Relaxed point defects in Zn3WN4 (Pmn21)

Each is one defect in a periodic cell, named by the atoms that it adds and removes. Nearby atoms may have rearranged, and its site needn't be the most stable one. Unless it was free, the lattice is the bulk crystal's, which may come from another functional.

Mo in place of one W atom (MoN32W7Zn24, charge +2), loosely relaxed in r2SCAN:
64
Lattice="6.5143 5.6347 -5.308 6.5143 -5.6347 -5.308 -6.5143 5.6347 -5.308" pbc="T T T"
W 6.491 4.69 -13.286
Zn 3.258 4.734 -13.241
N 4.944 3.816 -12.677
N 8.032 3.796 -12.662
N 3.253 6.624 -12.505
W 3.236 0.954 -10.651
Zn 4.895 3.771 -10.657
W 9.764 0.957 -10.628
Zn 1.696 3.731 -10.592
Zn 8.127 3.783 -10.646
W 3.242 6.59 -10.645
Zn 1.618 9.418 -10.619
Zn 6.484 1.12 -10.533
N 1.692 1.796 -10.051
N 3.297 4.834 -10.061
N 4.743 1.878 -9.99
N 8.246 1.863 -10.003
N 1.682 7.465 -9.999
N 6.518 4.673 -9.843
N -0.016 10.316 -9.839
N 0.756 4.242 -8.847
W 6.501 -0.94 -8.092
Zn 3.196 -0.935 -7.986
Zn 1.612 1.768 -8.012
Zn -1.613 1.937 -7.975
Zn 4.828 1.899 -7.992
Zn 8.169 1.908 -7.987
Zn 3.344 4.738 -8.01
W 6.504 4.683 -7.978
Zn -1.676 7.542 -7.982
Zn 1.56 7.493 -7.973
N 1.627 3.747 -7.727
N 4.985 -1.81 -7.427
N 7.983 -1.799 -7.354
N -0.032 0.826 -7.357
N 6.497 0.793 -7.424
N -1.685 3.828 -7.274
N 4.979 3.785 -7.343
N 8.033 3.797 -7.34
Mo -0.07 4.725 -7.283
N -0.098 6.563 -7.255
N 3.258 0.941 -7.168
N -3.296 6.625 -7.21
N 3.226 6.613 -7.179
Zn 4.623 -1.998 -5.493
Zn 6.516 1.276 -5.487
Zn 6.492 -4.701 -5.328
Zn -0.02 0.931 -5.332
W 3.273 0.936 -5.319
Zn 4.88 3.786 -5.324
Zn -1.773 3.713 -5.23
Zn 1.743 3.695 -5.078
N 0.024 4.665 -4.76
N 4.795 -3.772 -4.702
N 3.289 -0.83 -4.69
N -1.728 1.821 -4.694
N 1.711 1.798 -4.699
N 4.815 1.837 -4.709
N -3.297 4.835 -4.682
N 3.271 4.826 -4.684
Zn 3.202 -0.907 -2.657
Zn -1.637 1.846 -2.684
Zn 1.571 1.86 -2.644
N -0.036 0.815 -2.044

Mo in place of one W atom (MoN32W7Zn24, charge -2, atomic moments summing to 1.8 μB), loosely relaxed in r2SCAN:
64
Lattice="6.5143 5.6347 -5.308 6.5143 -5.6347 -5.308 -6.5143 5.6347 -5.308" pbc="T T T"
Zn 3.251 4.69 -13.263
W 6.513 4.667 -13.282
N 4.963 3.805 -12.65
N 8.062 3.805 -12.65
N 3.255 6.586 -12.478
W 3.26 0.948 -10.624
Zn 6.513 0.947 -10.64
W 9.766 0.949 -10.625
Zn 1.612 3.766 -10.596
Zn 4.872 3.762 -10.619
Zn 8.155 3.762 -10.619
Zn 0 6.531 -10.584
W 3.257 6.587 -10.612
Zn 1.645 9.397 -10.629
N 1.718 1.823 -10.009
N 4.791 1.844 -9.988
N 8.235 1.845 -9.987
N 3.261 4.819 -10.003
N 1.716 7.483 -10.005
N 0 4.658 -9.895
N 6.513 4.669 -9.842
N -0.001 10.307 -9.844
W 6.512 -0.955 -7.958
Zn 3.26 -0.945 -7.954
Zn -1.624 1.891 -7.97
Zn 1.622 1.891 -7.97
Zn 4.886 1.874 -7.959
Zn 8.139 1.874 -7.959
Zn -3.238 4.674 -7.957
Zn 3.236 4.674 -7.957
W 6.513 4.686 -7.968
Zn -1.606 7.501 -7.962
Zn 1.604 7.501 -7.961
Mo -0.001 4.7 -7.94
N 4.967 -1.846 -7.35
N 8.058 -1.845 -7.351
N -0.001 0.794 -7.359
N 6.513 0.817 -7.348
N -1.599 3.757 -7.328
N 1.597 3.757 -7.329
N 4.978 3.791 -7.343
N 8.049 3.791 -7.344
N -0.001 6.539 -7.321
N 3.256 0.951 -7.17
N -3.266 6.604 -7.186
N 3.265 6.604 -7.187
Zn 6.513 -4.685 -5.31
Zn 4.901 -1.868 -5.287
Zn -0.001 0.939 -5.325
W 3.254 0.951 -5.304
Zn -1.632 3.757 -5.345
Zn 1.631 3.757 -5.345
Zn 4.868 3.762 -5.32
N 4.794 -3.811 -4.701
N 3.251 -0.816 -4.694
N -1.707 1.832 -4.69
N 1.705 1.832 -4.688
N 4.796 1.847 -4.698
N -3.257 4.822 -4.676
N 3.256 4.823 -4.677
N -0.001 4.675 -4.511
Zn -1.62 1.872 -2.662
Zn 1.618 1.872 -2.661
N -0.001 0.822 -2.034

Mo in place of one W atom (MoN32W7Zn24, charge -1, atomic moments summing to 0.9 μB), loosely relaxed in r2SCAN:
64
Lattice="6.5143 5.6347 -5.308 6.5143 -5.6347 -5.308 -6.5143 5.6347 -5.308" pbc="T T T"
W 6.512 4.671 -13.277
N 4.966 3.795 -12.653
N 8.058 3.793 -12.653
N 3.259 6.593 -12.484
Zn -0.001 0.948 -10.61
Zn 6.514 0.945 -10.612
W 3.258 0.951 -10.616
W 9.767 0.951 -10.615
Zn 1.62 3.753 -10.614
Zn 4.872 3.761 -10.623
Zn 8.155 3.761 -10.623
Zn 0.001 6.542 -10.587
W 3.254 6.587 -10.618
Zn 1.641 9.395 -10.623
N 1.717 1.829 -9.996
N 4.791 1.846 -9.986
N 8.235 1.847 -9.984
N 3.256 4.821 -10.009
N 1.715 7.479 -9.998
N 0.001 4.651 -9.878
N 6.514 4.672 -9.838
N -0.001 10.307 -9.837
W 6.513 -0.954 -7.96
Zn 3.257 -0.948 -7.964
Zn 9.768 -0.946 -7.965
Zn -1.614 1.893 -7.956
Zn 1.613 1.889 -7.957
Zn 4.894 1.871 -7.956
Zn 8.133 1.872 -7.954
Zn -3.25 4.689 -7.963
Mo 0 4.694 -7.97
Zn 3.248 4.69 -7.962
W 6.513 4.683 -7.97
Zn -1.604 7.496 -7.961
Zn 1.599 7.494 -7.959
N 8.058 -1.845 -7.351
N 1.581 3.789 -7.356
N 4.968 -1.845 -7.35
N -0.002 0.796 -7.346
N 6.514 0.814 -7.339
N -1.583 3.794 -7.349
N 4.98 3.793 -7.346
N 8.046 3.795 -7.345
N -0.005 6.479 -7.3
N 3.255 0.957 -7.177
N -3.263 6.607 -7.178
N 3.26 6.607 -7.177
Zn 4.894 -1.882 -5.303
Zn -0.001 0.946 -5.314
W 3.257 0.951 -5.312
Zn -1.628 3.757 -5.344
Zn 1.626 3.757 -5.347
Zn 4.872 3.76 -5.316
N 4.795 -3.807 -4.687
N 3.256 -0.814 -4.701
N -1.715 1.837 -4.692
N 1.713 1.838 -4.693
N 4.797 1.843 -4.694
N -3.253 4.818 -4.689
N 3.251 4.818 -4.69
N 0 4.669 -4.512
Zn -1.622 1.872 -2.663
Zn 1.62 1.872 -2.664
N -0.001 0.813 -2.032

Mo in place of one W atom (MoN32W7Zn24, charge +1, atomic moments summing to 0.8 μB), loosely relaxed in r2SCAN:
64
Lattice="6.5143 5.6347 -5.308 6.5143 -5.6347 -5.308 -6.5143 5.6347 -5.308" pbc="T T T"
Zn 3.271 4.723 -13.264
W 6.508 4.69 -13.289
N 4.963 3.822 -12.673
N 8.048 3.809 -12.656
N 3.251 6.614 -12.506
Zn 1.763 3.702 -10.705
Zn 4.925 3.75 -10.651
W 3.266 0.928 -10.644
W 9.744 0.936 -10.625
Zn 6.49 1.024 -10.555
Zn 8.133 3.768 -10.637
W 3.27 6.602 -10.645
Zn 1.643 9.417 -10.61
N 1.714 1.761 -10.082
N 3.344 4.845 -10.089
N 4.767 1.868 -9.976
N 8.236 1.854 -9.984
N 1.723 7.481 -9.976
N 6.532 4.68 -9.838
N -0.017 10.303 -9.847
N 0.693 4.266 -9.172
Zn 3.236 -0.941 -7.961
Zn 1.611 1.802 -8.048
Zn -1.615 1.903 -7.963
Zn 4.857 1.899 -7.975
Zn 8.141 1.89 -7.963
N 1.528 3.796 -8.049
Zn 3.296 4.734 -8.047
W 6.494 4.687 -7.974
Zn -1.656 7.538 -7.963
Zn 1.587 7.506 -7.956
W 6.485 -0.93 -7.914
Mo -0.129 4.755 -7.573
N 8.046 -1.83 -7.367
N -0.006 0.824 -7.361
N 4.946 3.809 -7.351
N 4.962 -1.838 -7.29
N 6.493 0.83 -7.291
N -1.694 3.77 -7.276
N 8.012 3.793 -7.329
N -0.051 6.591 -7.256
N 3.246 0.969 -7.169
N -3.275 6.601 -7.207
N 3.236 6.6 -7.177
Zn 6.528 1.255 -5.359
Zn 6.496 -4.708 -5.334
Zn 4.654 -1.999 -5.348
Zn -0.014 0.936 -5.332
W 3.251 0.966 -5.317
Zn -1.695 3.739 -5.263
Zn 4.852 3.795 -5.33
Zn 1.567 3.776 -5.065
N 4.783 -3.831 -4.686
N 3.267 -0.799 -4.675
N -1.704 1.837 -4.682
N 1.695 1.852 -4.716
N 4.789 1.857 -4.692
N -3.27 4.815 -4.662
N 3.214 4.797 -4.706
N -0.07 4.72 -4.478
Zn -1.635 1.868 -2.667
Zn 1.599 1.851 -2.657
Zn 3.199 -0.938 -2.641
N -0.023 0.819 -2.049

Mo in place of one W atom (MoN80W19Zn60), loosely relaxed in r2SCAN:
160
Lattice="-13.0286 0 0 -6.5143 -5.6347 10.6161 -6.5143 11.2695 5.308" pbc="T T T"
Zn -11.407 1.874 2.649
Zn -4.891 1.87 2.648
W -13.029 -0.958 2.658
W -6.514 -0.96 2.657
Zn -9.776 -0.943 2.655
Zn -3.26 -0.944 2.655
Zn -14.648 1.873 2.652
Zn -8.134 1.869 2.652
Mo -13.027 4.679 2.655
Zn -9.775 4.689 2.655
W -6.513 4.676 2.657
Zn -3.253 4.69 2.655
N -13.027 0.812 3.273
N -6.512 0.81 3.273
N -14.568 3.794 3.267
N -11.487 3.794 3.269
N -8.059 3.792 3.27
N -4.968 3.791 3.27
N -13.03 6.441 3.271
N -6.515 6.446 3.273
N -9.772 0.962 3.448
N -3.256 0.962 3.448
N -16.285 6.596 3.447
N -9.772 6.596 3.446
Zn -14.667 -1.869 5.304
Zn -11.391 -1.869 5.308
Zn -8.154 -1.869 5.304
Zn -4.877 -1.869 5.308
Zn -13.029 0.943 5.308
Zn -6.514 0.942 5.308
W -16.284 0.962 5.311
W -9.77 0.962 5.311
Zn -14.663 3.766 5.298
Zn -11.391 3.766 5.3
Zn -8.152 3.765 5.302
Zn -4.874 3.764 5.304
W -16.286 6.595 5.31
Zn -13.033 6.576 5.305
W -9.773 6.595 5.309
Zn -6.518 6.577 5.308
Zn -17.906 9.397 5.306
Zn -14.664 9.399 5.306
Zn -11.392 9.398 5.306
Zn -8.15 9.398 5.306
N -16.285 -0.808 5.929
N -9.771 -0.808 5.929
N -14.739 1.845 5.924
N -11.316 1.844 5.924
N -8.225 1.844 5.925
N -4.802 1.842 5.924
N -16.284 4.825 5.926
N -9.771 4.825 5.927
N -17.833 7.476 5.925
N -14.742 7.478 5.926
N -11.319 7.476 5.924
N -8.229 7.477 5.926
N -16.286 10.459 5.927
N -9.771 10.459 5.927
N -13.03 -0.962 6.102
N -6.516 -0.963 6.103
N -13.028 4.673 6.101
N -6.514 4.671 6.1
N -19.543 10.307 6.103
N -13.028 10.308 6.103
Zn -17.922 -3.765 7.959
Zn -14.652 -3.767 7.958
Zn -11.408 -3.764 7.959
Zn -8.138 -3.767 7.958
W -13.027 -0.959 7.965
W -6.512 -0.959 7.966
Zn -16.281 -0.944 7.965
Zn -9.767 -0.944 7.965
Zn -17.922 1.87 7.957
Zn -14.648 1.872 7.958
Zn -11.407 1.872 7.957
Zn -8.134 1.871 7.958
W -19.542 4.675 7.964
Zn -16.285 4.692 7.963
W -13.028 4.676 7.964
Zn -9.771 4.692 7.963
Zn -17.927 7.505 7.957
Zn -14.65 7.505 7.959
Zn -11.413 7.505 7.957
Zn -8.137 7.505 7.959
N -17.996 -1.843 8.58
N -14.57 -1.845 8.58
N -11.481 -1.843 8.578
N -8.056 -1.845 8.581
N -13.028 0.812 8.582
N -6.513 0.81 8.584
N -17.997 3.792 8.578
N -14.573 3.792 8.579
N -11.483 3.792 8.579
N -8.059 3.792 8.579
N -19.545 6.444 8.582
N -13.031 6.445 8.583
N -21.089 9.427 8.579
N -18 9.425 8.582
N -14.576 9.427 8.579
N -11.485 9.425 8.582
N -16.285 0.963 8.756
N -9.771 0.963 8.756
N -16.289 6.598 8.756
N -9.775 6.598 8.756
Zn -19.542 -4.693 10.617
W -16.284 -4.675 10.62
Zn -13.027 -4.692 10.617
W -9.77 -4.675 10.619
Zn -17.907 -1.87 10.614
Zn -14.662 -1.872 10.613
Zn -11.392 -1.869 10.611
Zn -8.148 -1.872 10.615
Zn -19.54 0.939 10.622
Zn -13.025 0.942 10.618
W -16.284 0.959 10.619
W -9.769 0.96 10.619
Zn -21.181 3.764 10.612
Zn -17.908 3.765 10.611
Zn -14.667 3.764 10.612
Zn -11.393 3.765 10.611
Zn -19.542 6.576 10.618
W -16.286 6.595 10.618
Zn -13.028 6.576 10.619
W -9.771 6.595 10.618
N -17.83 -3.791 11.232
N -14.739 -3.793 11.235
N -11.315 -3.791 11.232
N -8.225 -3.792 11.234
N -16.284 -0.811 11.234
N -9.769 -0.811 11.234
N -21.252 1.842 11.233
N -17.829 1.843 11.233
N -14.739 1.842 11.233
N -11.314 1.844 11.233
N -16.287 4.825 11.234
N -9.772 4.825 11.235
N -21.255 7.478 11.233
N -17.83 7.478 11.234
N -14.741 7.478 11.233
N -11.316 7.478 11.234
N -19.542 -0.963 11.417
N -13.027 -0.962 11.41
N -19.545 4.671 11.41
N -13.03 4.672 11.411
Zn -21.162 1.87 13.266
Zn -17.925 1.867 13.266
Zn -14.649 1.872 13.266
Zn -11.408 1.87 13.266
Zn -22.803 4.689 13.271
W -19.543 4.675 13.273
Zn -16.289 4.689 13.27
W -13.029 4.675 13.274
N -21.089 3.792 13.888
N -18 3.789 13.889
N -14.575 3.792 13.888
N -11.485 3.79 13.889
N -19.544 6.445 13.889
N -13.03 6.446 13.889
N -22.801 6.594 14.065
N -16.288 6.594 14.065
